Relaxed structures: Pnma ZrPtGe(001) on P63mc AlN(10-10)

4 cells of ZrPtGe(001) on 7 of AlN(10-10), with [120] along [1-21-6]; the film is strained by +1.8% and −0.2% in the plane and −0.5% along its normal. The learned potential PET-MAD placed the film on the substrate, for up to three pairs of terminations. DFT then relaxed up to 6 Å on each side of the interface, with the rest of the substrate held and the rest of the film rigid, and the same atoms of each slab alone.

The interface (98 Al, 24 Ge, 98 N, 24 Pt and 24 Zr atoms), relaxed in r2SCAN+rVV10:
268
Lattice="3.1016 9.9436 0 -9.3047 4.9718 0 0 0 43.2" pbc="T T F"
N -3.103 3.088 6.9
N -0.002 3.088 6.9
N -6.205 8.06 6.9
N -3.103 8.06 6.9
N -0.002 8.06 6.9
N -6.205 13.031 6.9
N -3.103 13.031 6.9
Al -6.206 4.838 7.096
Al -3.104 4.838 7.096
Al -0.003 4.838 7.096
Al -6.206 9.81 7.096
Al -3.104 9.81 7.096
Al -0.003 9.81 7.096
Al -6.206 14.782 7.096
Al -4.653 2.504 7.667
Al -1.552 2.504 7.667
N -7.756 5.576 7.73
N -4.655 5.576 7.73
N -1.553 5.576 7.73
N 1.548 5.576 7.73
Al -7.755 7.476 7.667
Al -4.653 7.476 7.667
Al -1.552 7.476 7.667
Al 1.55 7.476 7.667
N -4.655 10.548 7.73
N -1.553 10.548 7.73
N 1.548 10.548 7.73
Al -4.653 12.448 7.667
N -4.653 3.065 9.54
N -1.552 3.065 9.54
N -7.755 8.037 9.54
N -4.654 8.037 9.54
N -1.552 8.037 9.54
N 1.55 8.037 9.54
N -4.653 13.008 9.54
Al -7.755 4.949 9.576
Al -4.653 4.949 9.576
Al -1.552 4.949 9.576
Al -7.755 9.921 9.576
Al -4.654 9.921 9.576
Al -1.552 9.921 9.576
Al 1.55 9.921 9.576
N -0.002 0.586 10.426
Al -3.103 2.49 10.422
Al -0.001 2.49 10.422
N -6.205 5.558 10.426
N -3.103 5.558 10.426
N -0.002 5.558 10.426
Al -6.204 7.461 10.422
Al -3.103 7.461 10.422
Al -0.001 7.461 10.422
N -6.205 10.53 10.426
N -3.103 10.53 10.426
N -0.002 10.53 10.426
Al -6.204 12.433 10.422
Al -3.103 12.433 10.422
N -3.102 3.066 12.22
N 0 3.066 12.22
Al -6.203 4.963 12.22
Al -3.102 4.963 12.22
Al 0 4.963 12.22
N -6.203 8.038 12.22
N -3.102 8.038 12.22
N 0 8.038 12.22
Al -6.203 9.935 12.22
Al -3.102 9.935 12.22
Al 0 9.935 12.22
N -6.203 13.01 12.22
N -3.102 13.01 12.22
Al -6.203 14.907 12.22
Al -1.551 2.478 13.116
N -7.754 5.552 13.116
N -4.652 5.552 13.116
N -1.551 5.552 13.116
N 1.551 5.552 13.116
Al -7.754 7.449 13.116
Al -4.652 7.449 13.116
Al -1.551 7.449 13.116
Al 1.551 7.449 13.116
N -4.652 10.524 13.116
N -1.551 10.524 13.116
N 1.551 10.524 13.116
Al -4.652 12.421 13.116
Al -1.551 12.421 13.116
N -4.652 3.066 14.907
N -1.551 3.066 14.907
Al -7.754 4.963 14.907
Al -4.652 4.963 14.907
Al -1.551 4.963 14.907
N -7.754 8.038 14.907
N -4.652 8.038 14.907
N -1.551 8.038 14.907
N 1.551 8.038 14.907
Al -7.754 9.935 14.907
Al -4.652 9.935 14.907
Al -1.551 9.935 14.907
Al 1.551 9.935 14.907
N -4.652 13.01 14.907
N 0 0.58 15.802
Al -3.102 2.478 15.802
Al 0 2.478 15.802
N -6.203 5.552 15.802
N -3.102 5.552 15.802
N 0 5.552 15.802
Al -6.203 7.449 15.802
Al -3.102 7.449 15.802
Al 0 7.449 15.802
N -6.203 10.524 15.802
N -3.102 10.524 15.802
N 0 10.524 15.802
Al -6.203 12.421 15.802
Al -3.102 12.421 15.802
N -3.102 3.066 17.593
N 0 3.066 17.593
Al -6.203 4.963 17.593
Al -3.102 4.963 17.593
Al 0 4.963 17.593
N -6.203 8.038 17.593
N -3.102 8.038 17.593
N 0 8.038 17.593
Al -6.203 9.935 17.593
Al -3.102 9.935 17.593
Al 0 9.935 17.593
N -6.203 13.01 17.593
N -3.102 13.01 17.593
Al -6.203 14.907 17.593
Al -1.551 2.478 18.488
N -7.754 5.552 18.488
N -4.652 5.552 18.488
N -1.551 5.552 18.488
N 1.551 5.552 18.488
Al -7.754 7.449 18.488
Al -4.652 7.449 18.488
Al -1.551 7.449 18.488
Al 1.551 7.449 18.488
N -4.652 10.524 18.488
N -1.551 10.524 18.488
N 1.551 10.524 18.488
Al -4.652 12.421 18.488
Al -1.551 12.421 18.488
N -4.661 3.061 20.284
N -1.557 3.077 20.282
Al -7.75 4.982 20.294
Al -4.666 4.958 20.277
Al -1.534 4.971 20.286
N -7.74 8.033 20.302
N -4.663 8.036 20.278
N -1.551 8.033 20.28
N 1.552 8.034 20.272
Al -7.738 9.931 20.293
Al -4.663 9.929 20.29
Al -1.57 9.935 20.279
Al 1.554 9.933 20.265
N -4.652 13.021 20.262
N -3.112 5.545 21.137
N 0 10.522 21.133
Al -6.192 12.405 21.14
N -0.016 0.607 21.151
Al -3.105 2.468 21.17
Al -0.01 2.499 21.178
N -6.189 5.556 21.212
N 0.032 5.551 21.188
Al -3.11 7.439 21.157
Al 0.003 7.436 21.169
Al -6.184 7.452 21.215
N -6.203 10.506 21.227
N -3.124 10.524 21.173
Al -3.121 12.413 21.166
Al -3.073 4.939 22.902
Al -9.294 4.97 22.936
N -3.141 8.046 22.917
Al -0.034 9.914 22.901
N -6.17 13.043 22.878
N -3.119 3.047 22.989
N -0.016 3.136 22.978
Al -6.212 4.953 23.034
Al 0.044 5.032 23.032
N 0.007 8.038 22.966
Al -3.152 9.925 22.99
N -3.135 13.017 22.956
N -6.164 8.059 23.072
Al -6.179 9.966 23.081
N -7.785 5.615 23.733
N -1.565 5.635 23.664
Al -7.773 7.436 23.746
N -1.561 10.505 23.713
Al -1.603 7.489 23.85
Al 1.618 7.561 23.796
N 1.511 10.473 23.811
Al -1.605 12.333 23.799
Al -1.552 2.497 23.931
N -4.591 5.486 23.901
N -4.645 10.554 23.916
Al -4.696 12.426 23.917
N 1.606 5.684 24.011
Al -4.574 7.431 23.961
Pt -1.461 9.55 25.678
Pt -1.166 5.562 25.808
Pt -8.502 6.318 25.835
Zr 1.302 10.089 25.828
Zr -4.059 4.943 25.851
Pt -3.067 12.885 25.914
Pt -4.64 10.222 26.146
Pt -5.928 13.252 26.092
Pt -3.339 7.494 26.207
Zr -7.336 10.948 26.173
Pt -1.803 2.825 26.412
Ge 0.593 3.695 26.547
Ge -1.045 11.805 26.74
Ge -6.644 5.172 26.815
Ge -0.517 7.667 26.844
Zr -5.884 7.785 27.188
Zr -2.636 9.298 28.238
Zr -4.228 12.747 28.342
Zr -1.172 5.171 28.405
Zr 0.258 1.549 28.45
Ge 2.424 8.847 28.59
Ge -5.319 10.204 28.64
Ge -3.729 6.485 28.671
Ge -2.319 2.667 28.861
Pt -7.725 9.244 28.916
Pt -6.175 5.587 29.212
Pt 0.113 7.932 29.174
Pt -1.581 11.709 29.189
Pt -5.025 8.145 30.098
Pt -3.482 4.425 30.194
Pt 1.209 10.523 30.196
Pt -6.549 11.838 30.162
Ge -5.875 3.468 30.617
Ge 0.371 5.883 30.601
Ge -7.444 7.236 30.594
Ge -1.194 9.61 30.596
Zr -0.686 3.326 31.067
Zr -8.44 4.569 31.067
Zr -2.237 7.054 31.067
Zr -3.788 10.783 31.067
Zr -3.844 2.062 32.128
Zr -5.395 5.791 32.128
Zr 0.809 8.277 32.128
Zr -6.945 9.52 32.128
Ge -1.3 0.909 32.554
Ge -2.85 4.638 32.554
Ge -4.401 8.367 32.554
Ge -5.952 12.096 32.554
Pt -0.398 5.63 33.003
Pt -8.151 6.873 33.003
Pt -1.948 9.358 33.003
Pt -3.499 13.087 33.003
Pt -1.44 3.034 33.854
Pt -2.991 6.763 33.854
Pt -4.542 10.492 33.854
Pt -6.093 14.221 33.854
Ge 1.009 4.013 34.615
Ge -6.745 5.256 34.615
Ge -0.542 7.742 34.615
Ge -2.093 11.471 34.615
Zr -4.196 4.1 34.942
Zr 2.007 6.586 34.942
Zr -5.747 7.829 34.942
Zr 0.457 10.315 34.942
Zr 0.226 1.531 35.707
Zr -1.324 5.26 35.707
Zr -2.875 8.988 35.707
Zr -4.426 12.717 35.707
Ge -2.156 2.741 36.361
Ge -3.706 6.47 36.361
Ge 2.497 8.956 36.361
Ge -5.257 10.199 36.361

The strained slab of Pnma ZrPtGe(001) alone (24 Ge, 24 Pt and 24 Zr atoms), relaxed in r2SCAN+rVV10:
72
Lattice="3.1016 9.9436 0 -9.3047 4.9718 0 0 0 24" pbc="T T F"
Pt -0.624 5.489 6.694
Pt -8.384 6.739 6.693
Pt -2.177 9.223 6.693
Pt -3.724 12.952 6.692
Ge 1.225 4.07 7.278
Ge -6.54 5.313 7.279
Ge -0.334 7.795 7.28
Ge -1.879 11.527 7.276
Pt -1.524 2.947 7.479
Pt -3.071 6.677 7.479
Pt -4.622 10.407 7.478
Pt -6.171 14.13 7.479
Zr -4.133 4.105 8.091
Zr -5.679 7.83 8.091
Zr 0.522 10.316 8.09
Zr -7.233 11.562 8.092
Zr 0.367 1.575 9.201
Zr -1.181 5.297 9.201
Zr -2.731 9.031 9.201
Zr -4.281 12.756 9.2
Ge -2.23 2.697 9.789
Ge -3.777 6.427 9.788
Ge 2.426 8.914 9.788
Ge -5.329 10.156 9.788
Pt -6.213 5.451 9.914
Pt -0.009 7.937 9.915
Pt -7.762 9.181 9.914
Pt -1.56 11.666 9.913
Pt -3.568 4.329 11.088
Pt -5.118 8.058 11.088
Pt 1.085 10.544 11.088
Pt -6.669 11.787 11.088
Ge -5.922 3.389 11.499
Ge 0.281 5.875 11.498
Ge -7.473 7.118 11.499
Ge -1.269 9.604 11.499
Zr -0.706 3.3 11.99
Zr -8.46 4.543 11.99
Zr -2.257 7.029 11.99
Zr -3.808 10.758 11.99
Zr -5.415 5.765 13.05
Zr 0.788 8.251 13.05
Zr -6.965 9.494 13.05
Zr -0.762 11.98 13.05
Ge -1.32 0.884 13.476
Ge -2.871 4.613 13.476
Ge -4.421 8.341 13.476
Ge -5.972 12.07 13.476
Pt -0.418 5.604 13.926
Pt -8.172 6.847 13.926
Pt -1.968 9.333 13.926
Pt -3.519 13.062 13.926
Pt -1.461 3.009 14.777
Pt -3.011 6.737 14.777
Pt -4.562 10.466 14.777
Pt -6.113 14.195 14.777
Ge 0.988 3.988 15.537
Ge -6.766 5.231 15.537
Ge -0.562 7.716 15.537
Ge -2.113 11.445 15.537
Zr -4.216 4.075 15.865
Zr 1.987 6.561 15.865
Zr -5.767 7.803 15.865
Zr 0.436 10.289 15.865
Zr 0.206 1.505 16.63
Zr -1.345 5.234 16.63
Zr -2.895 8.963 16.63
Zr -4.446 12.692 16.63
Ge -2.176 2.715 17.284
Ge -3.727 6.444 17.284
Ge 2.477 8.93 17.284
Ge -5.277 10.173 17.284

The interface (98 Al, 24 Ge, 98 N, 24 Pt and 24 Zr atoms), relaxed in r2SCAN+rVV10:
268
Lattice="3.1016 9.9436 0 -9.3047 4.9718 0 0 0 43.2" pbc="T T F"
N -3.103 3.088 7.089
N -0.002 3.088 7.089
N -6.205 8.06 7.089
N -3.103 8.06 7.089
N -0.002 8.06 7.089
N -6.205 13.031 7.089
N -3.103 13.031 7.089
Al -6.206 4.838 7.285
Al -3.104 4.838 7.285
Al -0.003 4.838 7.285
Al -6.206 9.81 7.285
Al -3.104 9.81 7.285
Al -0.003 9.81 7.285
Al -6.206 14.782 7.285
Al -4.653 2.504 7.855
Al -1.552 2.504 7.855
N -7.756 5.576 7.918
N -4.655 5.576 7.918
N -1.553 5.576 7.918
N 1.548 5.576 7.918
Al -7.755 7.476 7.855
Al -4.653 7.476 7.855
Al -1.552 7.476 7.855
Al 1.55 7.476 7.855
N -4.655 10.548 7.918
N -1.553 10.548 7.918
N 1.548 10.548 7.918
Al -4.653 12.448 7.855
N -4.653 3.065 9.728
N -1.552 3.065 9.728
N -7.755 8.037 9.728
N -4.654 8.037 9.728
N -1.552 8.037 9.728
N 1.55 8.037 9.728
N -4.653 13.008 9.728
Al -7.755 4.949 9.764
Al -4.653 4.949 9.764
Al -1.552 4.949 9.764
Al -7.755 9.921 9.764
Al -4.654 9.921 9.764
Al -1.552 9.921 9.764
Al 1.55 9.921 9.764
N -0.002 0.586 10.614
Al -3.103 2.49 10.61
Al -0.001 2.49 10.61
N -6.205 5.558 10.614
N -3.103 5.558 10.614
N -0.002 5.558 10.614
Al -6.204 7.461 10.61
Al -3.103 7.461 10.61
Al -0.001 7.461 10.61
N -6.205 10.53 10.614
N -3.103 10.53 10.614
N -0.002 10.53 10.614
Al -6.204 12.433 10.61
Al -3.103 12.433 10.61
N -3.102 3.066 12.409
N 0 3.066 12.409
Al -6.203 4.963 12.409
Al -3.102 4.963 12.409
Al 0 4.963 12.409
N -6.203 8.038 12.409
N -3.102 8.038 12.409
N 0 8.038 12.409
Al -6.203 9.935 12.409
Al -3.102 9.935 12.409
Al 0 9.935 12.409
N -6.203 13.01 12.409
N -3.102 13.01 12.409
Al -6.203 14.907 12.409
Al -1.551 2.478 13.304
N -7.754 5.552 13.304
N -4.652 5.552 13.304
N -1.551 5.552 13.304
N 1.551 5.552 13.304
Al -7.754 7.449 13.304
Al -4.652 7.449 13.304
Al -1.551 7.449 13.304
Al 1.551 7.449 13.304
N -4.652 10.524 13.304
N -1.551 10.524 13.304
N 1.551 10.524 13.304
Al -4.652 12.421 13.304
Al -1.551 12.421 13.304
N -4.652 3.066 15.095
N -1.551 3.066 15.095
Al -7.754 4.963 15.095
Al -4.652 4.963 15.095
Al -1.551 4.963 15.095
N -7.754 8.038 15.095
N -4.652 8.038 15.095
N -1.551 8.038 15.095
N 1.551 8.038 15.095
Al -7.754 9.935 15.095
Al -4.652 9.935 15.095
Al -1.551 9.935 15.095
Al 1.551 9.935 15.095
N -4.652 13.01 15.095
N 0 0.58 15.99
Al -3.102 2.478 15.99
Al 0 2.478 15.99
N -6.203 5.552 15.99
N -3.102 5.552 15.99
N 0 5.552 15.99
Al -6.203 7.449 15.99
Al -3.102 7.449 15.99
Al 0 7.449 15.99
N -6.203 10.524 15.99
N -3.102 10.524 15.99
N 0 10.524 15.99
Al -6.203 12.421 15.99
Al -3.102 12.421 15.99
N -3.102 3.066 17.781
N 0 3.066 17.781
Al -6.203 4.963 17.781
Al -3.102 4.963 17.781
Al 0 4.963 17.781
N -6.203 8.038 17.781
N -3.102 8.038 17.781
N 0 8.038 17.781
Al -6.203 9.935 17.781
Al -3.102 9.935 17.781
Al 0 9.935 17.781
N -6.203 13.01 17.781
N -3.102 13.01 17.781
Al -6.203 14.907 17.781
Al -1.551 2.478 18.676
N -7.754 5.552 18.676
N -4.652 5.552 18.676
N -1.551 5.552 18.676
N 1.551 5.552 18.676
Al -7.754 7.449 18.676
Al -4.652 7.449 18.676
Al -1.551 7.449 18.676
Al 1.551 7.449 18.676
N -4.652 10.524 18.676
N -1.551 10.524 18.676
N 1.551 10.524 18.676
Al -4.652 12.421 18.676
Al -1.551 12.421 18.676
Al -1.535 4.963 20.448
N -4.665 3.058 20.46
N -1.553 3.065 20.456
Al -7.752 4.966 20.497
Al -4.672 4.955 20.454
Al 1.544 4.979 20.485
N -7.749 8.046 20.46
N -4.683 8.044 20.463
N 1.563 8.041 20.477
N -1.547 8.053 20.458
Al -4.665 9.943 20.475
Al -1.556 9.948 20.488
Al 1.554 9.938 20.48
N -4.662 13.013 20.48
Al -3.111 2.45 21.332
Al 0.006 2.473 21.329
N -3.099 5.562 21.272
Al -3.114 7.451 21.298
N -0.007 0.577 21.39
N -6.19 5.547 21.399
N -0.016 5.591 21.369
Al -6.223 7.442 21.387
Al 0.005 7.482 21.362
N -6.208 10.536 21.391
N -3.125 10.527 21.366
N 0.01 10.51 21.384
Al -6.203 12.437 21.403
Al -3.111 12.418 21.372
Al -3.108 4.944 23.008
N -3.147 3.079 23.095
N 0.018 3.158 23.058
N -3.128 8.027 23.063
Al -0.011 0.045 23.236
Al -6.164 4.966 23.239
Al -0.039 5.025 23.184
N -6.246 8.042 23.209
N 0.016 8.073 23.178
Al -6.228 9.929 23.182
Al -3.105 9.907 23.176
N -6.201 13.045 23.242
N -3.116 13.016 23.163
Al 0.005 9.994 23.251
Al -1.543 2.66 23.942
N -7.741 5.638 23.971
N -4.517 5.552 24.018
N -1.659 5.558 24.05
N 1.529 5.624 23.995
Al -4.645 7.432 23.993
Al -1.578 7.449 23.967
N -1.589 10.493 23.995
Al -1.58 12.334 24.044
Al -7.841 7.489 24.112
Al 1.538 7.476 24.078
N -4.676 10.421 24.117
N 1.565 10.733 24.106
Al -4.638 12.37 24.121
Zr -3.213 5.542 25.843
Pt -0.404 3.829 25.994
Ge -7.523 10.362 26.014
Pt -7.973 5.303 26.06
Pt -2.169 8.529 26.08
Zr -4.734 9.794 26.208
Zr -1.317 1.121 26.267
Pt -3.405 12.351 26.27
Ge 0.419 8.766 26.383
Ge -3.925 2.946 26.453
Ge -5.593 6.931 26.453
Zr -6.24 12.854 27.007
Zr -7.67 8.075 27.74
Zr -6.072 4.45 27.924
Zr 0.02 6.593 27.932
Zr -1.388 10.556 27.854
Ge -1.139 4.083 28.306
Ge -2.618 7.843 28.339
Ge -8.675 5.426 28.427
Ge -4.078 11.546 28.496
Pt 1.311 9.403 28.744
Pt -4.878 6.926 28.839
Pt -6.459 10.629 28.765
Pt -3.407 3.206 28.885
Pt -0.692 2.105 29.763
Pt -2.253 5.797 29.805
Pt -3.812 9.483 29.822
Pt -5.383 13.258 29.783
Ge 1.499 7.306 30.196
Ge -6.255 8.547 30.189
Ge -0.01 11.026 30.216
Ge -4.683 4.847 30.259
Zr 0.489 4.714 30.601
Zr -1.051 8.458 30.622
Zr -7.234 5.99 30.7
Zr -2.585 12.186 30.714
Zr -2.572 3.496 31.706
Zr -4.123 7.224 31.706
Zr 2.08 9.71 31.706
Zr -5.673 10.953 31.706
Ge -0.063 2.329 32.207
Ge -1.614 6.058 32.207
Ge -3.164 9.787 32.207
Ge -4.715 13.516 32.207
Pt -5.417 4.538 32.618
Pt 0.786 7.024 32.618
Pt -6.968 8.267 32.618
Pt -0.765 10.753 32.618
Pt -0.248 4.437 33.601
Pt -8.002 5.68 33.601
Pt -1.799 8.166 33.601
Pt -3.35 11.895 33.601
Ge -4.065 2.91 33.927
Ge -5.616 6.639 33.927
Ge 0.587 9.125 33.927
Ge -7.167 10.368 33.927
Zr -1.394 1.793 34.653
Zr -2.945 5.522 34.653
Zr -4.496 9.251 34.653
Zr -6.046 12.98 34.653
Zr -6.168 4.25 35.513
Zr 0.035 6.736 35.513
Zr -7.719 7.979 35.513
Zr -1.516 10.465 35.513
Pt -3.25 3.197 36.174
Ge -0.853 4.188 36.176
Ge -8.607 5.431 36.176
Pt -4.8 6.926 36.174
Ge -2.404 7.916 36.176
Pt 1.403 9.412 36.174
Pt -6.351 10.655 36.174
Ge -3.955 11.645 36.176

The strained slab of Pnma ZrPtGe(001) alone (24 Ge, 24 Pt and 24 Zr atoms), relaxed in r2SCAN+rVV10:
72
Lattice="3.1016 9.9436 0 -9.3047 4.9718 0 0 0 23.04" pbc="T T F"
Ge -3.991 2.957 6.567
Pt -0.19 4.459 6.551
Pt -7.944 5.702 6.551
Ge -5.541 6.686 6.567
Pt -1.74 8.188 6.551
Ge 0.662 9.172 6.566
Ge -7.092 10.415 6.567
Pt -3.292 11.917 6.551
Zr -1.512 1.79 7.202
Zr -3.063 5.519 7.202
Zr -4.614 9.248 7.202
Zr -6.165 12.977 7.202
Zr -6.075 4.296 8.119
Zr 0.128 6.782 8.119
Zr -7.626 8.025 8.119
Zr -1.423 10.511 8.119
Ge -0.985 4.179 8.794
Ge -8.739 5.422 8.794
Ge -2.535 7.908 8.794
Ge -4.086 11.637 8.794
Pt -3.368 3.22 9.103
Pt -4.918 6.949 9.103
Pt 1.284 9.434 9.103
Pt -6.469 10.678 9.103
Pt -0.787 2.079 10.094
Pt -2.338 5.807 10.094
Pt -3.889 9.536 10.094
Pt -5.439 13.265 10.094
Ge -4.744 4.84 10.525
Ge 1.459 7.326 10.525
Ge -6.295 8.569 10.525
Ge -0.091 11.055 10.525
Zr 0.495 4.762 11.013
Zr -7.259 6.005 11.013
Zr -1.056 8.491 11.013
Zr -2.606 12.219 11.013
Zr -2.602 3.519 12.026
Zr -4.153 7.248 12.026
Zr 2.05 9.734 12.026
Zr -5.704 10.977 12.026
Ge -0.093 2.353 12.527
Ge -1.644 6.082 12.527
Ge -3.195 9.811 12.527
Ge -4.746 13.54 12.527
Pt -5.447 4.562 12.938
Pt 0.756 7.048 12.938
Pt -6.998 8.291 12.938
Pt -0.795 10.777 12.938
Pt -0.279 4.46 13.921
Pt -8.033 5.703 13.921
Pt -1.83 8.189 13.921
Pt -3.38 11.918 13.921
Ge -4.096 2.933 14.247
Ge -5.646 6.662 14.247
Ge 0.557 9.148 14.247
Ge -7.197 10.391 14.247
Zr -1.425 1.817 14.973
Zr -2.975 5.546 14.973
Zr -4.526 9.274 14.973
Zr -6.077 13.003 14.973
Zr -6.198 4.274 15.833
Zr 0.005 6.76 15.833
Zr -7.749 8.003 15.833
Zr -1.546 10.489 15.833
Pt -3.28 3.22 16.494
Ge -0.884 4.211 16.497
Ge -8.637 5.454 16.497
Pt -4.831 6.949 16.494
Ge -2.434 7.94 16.497
Pt 1.372 9.435 16.494
Pt -6.382 10.678 16.494
Ge -3.985 11.669 16.497

The interface (98 Al, 24 Ge, 98 N, 24 Pt and 24 Zr atoms), relaxed in r2SCAN+rVV10:
268
Lattice="3.1016 9.9436 0 -9.3047 4.9718 0 0 0 43.2" pbc="T T F"
N -3.103 3.088 6.954
N -0.002 3.088 6.954
N -6.205 8.06 6.954
N -3.103 8.06 6.954
N -0.002 8.06 6.954
N -6.205 13.031 6.954
N -3.103 13.031 6.954
Al -6.206 4.838 7.151
Al -3.104 4.838 7.151
Al -0.003 4.838 7.151
Al -6.206 9.81 7.151
Al -3.104 9.81 7.151
Al -0.003 9.81 7.151
Al -6.206 14.782 7.151
Al -4.653 2.504 7.721
Al -1.552 2.504 7.721
Al -7.755 7.476 7.721
Al -4.653 7.476 7.721
Al -1.552 7.476 7.721
Al 1.55 7.476 7.721
Al -4.653 12.448 7.721
N -7.756 5.576 7.784
N -4.655 5.576 7.784
N -1.553 5.576 7.784
N 1.548 5.576 7.784
N -4.655 10.548 7.784
N -1.553 10.548 7.784
N 1.548 10.548 7.784
N -4.653 3.065 9.594
N -1.552 3.065 9.594
Al -7.755 4.949 9.63
Al -4.653 4.949 9.63
Al -1.552 4.949 9.63
N -7.755 8.037 9.594
N -4.654 8.037 9.594
N -1.552 8.037 9.594
N 1.55 8.037 9.594
Al -7.755 9.921 9.63
Al -4.654 9.921 9.63
Al -1.552 9.921 9.63
Al 1.55 9.921 9.63
N -4.653 13.008 9.594
N -0.002 0.586 10.48
Al -3.103 2.49 10.476
Al -0.001 2.49 10.476
N -6.205 5.558 10.48
N -3.103 5.558 10.48
N -0.002 5.558 10.48
Al -6.204 7.461 10.476
Al -3.103 7.461 10.476
Al -0.001 7.461 10.476
N -6.205 10.53 10.48
N -3.103 10.53 10.48
N -0.002 10.53 10.48
Al -6.204 12.433 10.476
Al -3.103 12.433 10.476
N -3.102 3.066 12.275
N 0 3.066 12.275
Al -6.203 4.963 12.275
Al -3.102 4.963 12.275
Al 0 4.963 12.275
N -6.203 8.038 12.275
N -3.102 8.038 12.275
N 0 8.038 12.275
Al -6.203 9.935 12.275
Al -3.102 9.935 12.275
Al 0 9.935 12.275
N -6.203 13.01 12.275
N -3.102 13.01 12.275
Al -6.203 14.907 12.275
Al -1.551 2.478 13.17
N -7.754 5.552 13.17
N -4.652 5.552 13.17
N -1.551 5.552 13.17
N 1.551 5.552 13.17
Al -7.754 7.449 13.17
Al -4.652 7.449 13.17
Al -1.551 7.449 13.17
Al 1.551 7.449 13.17
N -4.652 10.524 13.17
N -1.551 10.524 13.17
N 1.551 10.524 13.17
Al -4.652 12.421 13.17
Al -1.551 12.421 13.17
N -4.652 3.066 14.961
N -1.551 3.066 14.961
Al -7.754 4.963 14.961
Al -4.652 4.963 14.961
Al -1.551 4.963 14.961
N -7.754 8.038 14.961
N -4.652 8.038 14.961
N -1.551 8.038 14.961
N 1.551 8.038 14.961
Al -7.754 9.935 14.961
Al -4.652 9.935 14.961
Al -1.551 9.935 14.961
Al 1.551 9.935 14.961
N -4.652 13.01 14.961
N 0 0.58 15.856
Al -3.102 2.478 15.856
Al 0 2.478 15.856
N -6.203 5.552 15.856
N -3.102 5.552 15.856
N 0 5.552 15.856
Al -6.203 7.449 15.856
Al -3.102 7.449 15.856
Al 0 7.449 15.856
N -6.203 10.524 15.856
N -3.102 10.524 15.856
N 0 10.524 15.856
Al -6.203 12.421 15.856
Al -3.102 12.421 15.856
N -3.102 3.066 17.647
N 0 3.066 17.647
Al -6.203 4.963 17.647
Al -3.102 4.963 17.647
Al 0 4.963 17.647
N -6.203 8.038 17.647
N -3.102 8.038 17.647
N 0 8.038 17.647
Al -6.203 9.935 17.647
Al -3.102 9.935 17.647
Al 0 9.935 17.647
N -6.203 13.01 17.647
N -3.102 13.01 17.647
Al -6.203 14.907 17.647
Al -1.551 2.478 18.542
N -7.754 5.552 18.542
N -4.652 5.552 18.542
N -1.551 5.552 18.542
N 1.551 5.552 18.542
Al -7.754 7.449 18.542
Al -4.652 7.449 18.542
Al -1.551 7.449 18.542
Al 1.551 7.449 18.542
N -4.652 10.524 18.542
N -1.551 10.524 18.542
N 1.551 10.524 18.542
Al -4.652 12.421 18.542
Al -1.551 12.421 18.542
N -4.665 3.061 20.329
N -1.564 3.062 20.329
Al -4.665 4.957 20.334
Al -1.557 4.965 20.322
N -7.736 8.035 20.328
N -4.653 8.041 20.325
N 1.553 8.048 20.34
N -1.533 8.054 20.318
Al -7.75 9.948 20.323
Al -4.634 9.946 20.335
Al -7.757 4.96 20.365
Al -1.537 9.947 20.362
Al 1.54 9.937 20.354
N -4.665 13.011 20.354
Al -3.122 2.455 21.209
Al 0.007 2.456 21.172
N -3.115 5.556 21.205
N -0.012 5.585 21.169
Al -6.188 7.42 21.221
Al -3.085 7.449 21.169
Al 0.008 7.478 21.241
N -6.189 10.538 21.188
Al -3.11 12.427 21.235
N -0.016 0.568 21.261
N -6.194 5.532 21.282
N -3.091 10.535 21.253
N 0.014 10.512 21.305
Al -6.226 12.434 21.259
N 0.008 3.112 22.902
Al 0.04 4.982 22.94
N -3.037 8.018 22.929
N -3.178 3.114 22.984
Al -3.129 4.987 22.994
N -6.161 8.004 23.024
Al -6.223 9.892 22.951
Al -0.062 0.052 23.109
Al -6.199 5.004 23.142
N 0.025 8.052 23.072
Al -3.052 9.909 23.07
N -6.248 13.046 23.119
N -3.137 13.036 23.055
Al 0.02 9.965 23.211
Al -1.551 2.622 23.733
N -1.538 5.501 23.83
N 1.57 5.464 23.76
Al -7.78 7.578 23.848
N -4.69 10.383 23.847
Al -4.698 12.268 23.831
Al -1.589 12.366 23.85
N -7.792 5.687 23.856
Al -1.526 7.38 23.855
Al -4.567 7.482 23.87
N -4.587 5.587 24.038
Al 1.499 7.272 24.015
N -1.552 10.575 23.968
N 1.554 10.721 24.097
Ge -1.069 4.476 25.674
Ge -8.084 5.925 25.809
Ge -2.676 8.282 25.895
Zr -4.991 9.826 25.992
Zr -3.673 5.711 26.093
Ge -3.885 12.338 26.096
Zr -1.754 1.778 26.322
Zr -6.454 13.346 26.392
Zr -1.95 10.657 26.996
Zr -0.484 6.9 27.085
Zr -8.242 8.329 27.128
Ge -5.625 7.215 27.363
Ge -7.182 10.838 27.443
Ge -4.025 3.267 27.469
Zr -6.538 4.569 27.458
Ge 0.505 9.441 27.553
Pt -1.743 4.246 28.148
Pt -0.127 0.579 28.223
Pt -3.285 7.965 28.227
Pt -4.794 11.735 28.301
Pt -2.739 1.632 29.079
Pt -4.25 5.409 29.111
Pt 1.895 7.892 29.068
Pt -5.881 9.179 29.083
Ge -0.296 2.705 29.487
Ge -1.821 6.384 29.481
Ge -3.353 10.11 29.47
Ge -4.969 13.862 29.579
Zr 0.735 5.265 29.934
Zr -7.023 6.528 29.921
Zr -0.848 8.972 29.97
Zr -2.369 12.702 29.961
Zr -2.456 3.973 30.989
Zr -4.015 7.71 31.003
Zr 2.189 10.208 31.008
Zr -5.556 11.416 31.032
Ge -5.007 5.13 31.516
Ge 1.196 7.615 31.516
Ge -6.558 8.858 31.516
Ge -0.355 11.344 31.516
Pt 0.379 2.949 31.894
Pt -7.375 4.192 31.894
Pt -1.172 6.678 31.894
Pt -2.723 10.407 31.894
Pt -4.666 3.083 33.082
Pt 1.537 5.569 33.082
Pt -6.217 6.812 33.082
Pt -0.014 9.298 33.082
Ge -0.874 4.614 33.205
Ge -8.628 5.857 33.205
Ge -2.425 8.343 33.205
Ge -3.976 12.072 33.205
Zr -1.916 2.004 33.776
Zr -3.467 5.733 33.776
Zr -5.018 9.462 33.776
Zr -6.569 13.191 33.776
Zr -6.726 4.444 34.933
Zr -0.523 6.93 34.933
Zr -8.276 8.173 34.933
Zr -2.073 10.659 34.933
Pt -0.076 0.609 35.497
Pt -1.627 4.338 35.497
Pt -3.178 8.067 35.497
Pt -4.728 11.796 35.497
Ge -4.331 3.237 35.697
Ge -5.882 6.966 35.697
Ge 0.321 9.451 35.697
Ge -7.433 10.694 35.697
Pt -2.486 1.812 36.288
Pt -4.037 5.541 36.288
Pt 2.166 8.027 36.288
Pt -5.588 9.27 36.288
